Relaxed surfaces of Si2Sb2Te5 (P-3m1)

Miller indices refer to the conventional cell with roughly a = 4.2 Å, c = 17.0 Å. A slab's termination, or an adsorbate's site, needn't be the most stable one. Unless it was free, the lattice is the bulk crystal's, which may come from another functional.

A (0001) slab (2 Sb, 2 Si and 5 Te atoms), relaxed in r2SCAN+D4:
9
Lattice="4.1861 0 0 -2.0931 3.6253 0 0 0 28.3646" pbc="T T F"
Te 2.093 1.208 7.131
Sb 0 0 8.863
Te 0 2.417 10.938
Si 2.093 1.208 12.535
Te 0 0 14.182
Si 0 2.417 15.829
Te 2.093 1.208 17.426
Sb 0 0 19.501
Te 0 2.417 21.233
